Relaxed structures from a DFT study of the aqueous cleavage of the Si-N bond of Si(CH3)2(NH2)-NHSiH3 (a cluster model of SiCN) by HF2⁻; 3 further explicit waters

They can include metastable forms and fragments. Learned potentials proposed many of the starting structures.

The reactants' complex (2 C, 2 F, 19 H, 2 N, 3 O and 2 Si atoms, charge -1, singlet), relaxed in B3LYP-D4 in a continuum of water:
30
pbc="F F F"
C 1.754 1.111 1.466
Si 1.217 0.02 0.072
C 2.602 -0.83 -0.817
N 0.265 -1.344 0.849
N 0.143 0.796 -1.012
Si -0.778 2.251 -0.906
F -0.937 -2.717 -1.102
F -1.934 -0.404 1.999
O -3.064 -1.348 -0.223
O -0.375 -1.282 -3.164
O -1.93 2.011 2.894
H 0.896 1.489 2.042
H 2.405 0.543 2.15
H 2.324 1.975 1.087
H 2.212 -1.479 -1.617
H 3.192 -1.451 -0.124
H 3.275 -0.087 -1.275
H -0.567 -0.973 1.393
H 0.828 -1.922 1.482
H -0.051 0.23 -1.852
H -0.593 3.079 -2.128
H -0.321 3.023 0.274
H -2.237 1.999 -0.767
H -0.145 -1.977 0.106
H -2.314 -1.877 -0.588
H -2.699 -0.965 0.613
H 0.515 -1.535 -3.45
H -0.578 -1.882 -2.387
H -1.195 2.465 2.458
H -1.912 1.08 2.526

The products' complex (2 C, 2 F, 19 H, 2 N, 3 O and 2 Si atoms, charge -1, singlet), relaxed in B3LYP-D4 in a continuum of water:
30
pbc="F F F"
C -0.385 2.172 0.598
Si 1.296 1.755 1.253
C 2.625 2.988 0.878
N 1.763 0.201 0.705
N -0.387 -2 0.403
Si -1.672 -1.949 1.554
F -0.83 -1.034 -2.337
F 1.139 1.765 2.9
O -1.142 -3.563 -2.844
O 1.509 0.18 -2.199
O -2.939 0.14 -1.378
H -0.718 3.154 0.971
H -0.375 2.204 -0.503
H -1.12 1.416 0.915
H 2.737 3.111 -0.211
H 2.383 3.972 1.313
H 3.594 2.66 1.287
H 2.699 -0.139 0.926
H -1.241 -3.976 -1.973
H 0.138 -2.873 0.344
H -2.049 -0.536 1.806
H -1.173 -2.559 2.813
H -2.917 -2.673 1.164
H -0.564 -1.648 -0.547
H -2.61 0.736 -0.69
H -1.021 -2.593 -2.648
H 0.629 -0.272 -2.273
H 1.668 0.229 -1.229
H -2.12 -0.294 -1.746
H 1.081 -0.572 0.747

An intermediate (2 C, 2 F, 19 H, 2 N, 3 O and 2 Si atoms, charge -1, singlet), relaxed in B3LYP-D4 in a continuum of water:
30
pbc="F F F"
C 0.698 -1.867 2.213
Si -0.228 -1.15 0.738
C -1.947 -0.441 1.024
N 0.621 0.692 1.217
N 0.553 -0.999 -0.831
Si 0.722 -2.289 -1.968
F 0.146 2.768 -0.74
F -0.878 -2.705 0.221
O 2.339 1.598 -1.58
O -1.228 1.012 -2.156
O -1.64 3.72 0.906
H 0.416 -2.91 2.417
H 0.508 -1.275 3.125
H 1.786 -1.839 2.031
H -2.427 -0.987 1.854
H -1.971 0.631 1.267
H -2.573 -0.603 0.131
H 0.3 1.003 2.137
H 0.391 1.445 0.547
H 1.216 -0.235 -0.973
H 1.624 -1.79 -3.044
H 1.34 -3.526 -1.422
H -0.56 -2.674 -2.614
H 1.642 0.647 1.269
H -2.089 2.937 1.256
H 2.229 1.446 -2.53
H -0.781 0.216 -1.802
H -0.768 1.738 -1.662
H -0.96 3.357 0.275
H 1.519 2.084 -1.303

An intermediate (2 C, 2 F, 19 H, 2 N, 3 O and 2 Si atoms, charge -1, singlet), relaxed in B3LYP-D4 in a continuum of water:
30
pbc="F F F"
C 1.164 -2.35 1.27
Si 0.445 -1.365 -0.148
C 1.198 -1.244 -1.857
N 1.503 0.254 0.426
N -1.044 -0.325 0.274
Si -2.627 -1.14 0.514
F -0.398 1.042 2.409
F -0.688 -2.617 -0.625
O -1.326 1.552 -1.807
O 0.882 2.551 -1.099
O -0.047 3.408 1.269
H 2.254 -2.205 1.346
H 0.956 -3.425 1.176
H 0.724 -2.001 2.22
H 2.263 -0.966 -1.815
H 1.097 -2.186 -2.415
H 0.679 -0.456 -2.43
H 2.503 0.041 0.46
H 1.214 0.565 1.365
H -1.171 0.395 -0.489
H -2.473 -2.247 1.476
H -3.508 -0.102 1.102
H -3.19 -1.571 -0.779
H 1.385 1.082 -0.203
H 0.323 3.152 0.375
H -2.018 2.197 -1.603
H -0.423 2.025 -1.579
H 1.346 3.139 -1.712
H -0.191 2.542 1.729
H -0.83 0.254 1.153

An intermediate (2 C, 2 F, 19 H, 2 N, 3 O and 2 Si atoms, charge -1, singlet), relaxed in B3LYP-D4 in a continuum of water:
30
pbc="F F F"
C -1.09 0.355 1.613
Si 0.126 -0.569 0.523
C 1.768 -1.058 1.294
N -0.158 -0.691 -1.201
N 0.98 1.418 0.081
Si 2.441 1.635 -0.891
F -0.618 -2.146 0.762
F -0.907 3.022 -1.085
O -2.321 1.047 -1.836
O 0.76 -4.37 -0.01
O -4.322 0.52 -0.084
H -1.623 1.136 1.051
H -1.836 -0.324 2.053
H -0.555 0.853 2.438
H 1.629 -1.892 1.999
H 2.474 -1.395 0.517
H 2.243 -0.227 1.836
H 0.261 -3.575 0.275
H -0.34 -1.632 -1.546
H 0.21 2.004 -0.337
H 2.214 0.986 -2.203
H 2.73 3.074 -1.107
H 3.587 1.004 -0.202
H 0.46 -0.215 -1.854
H -1.817 1.879 -1.56
H -1.654 0.339 -1.649
H 1.13 1.804 1.019
H 1.689 -4.1 0.046
H -3.58 0.728 -0.714
H -3.881 0.39 0.769
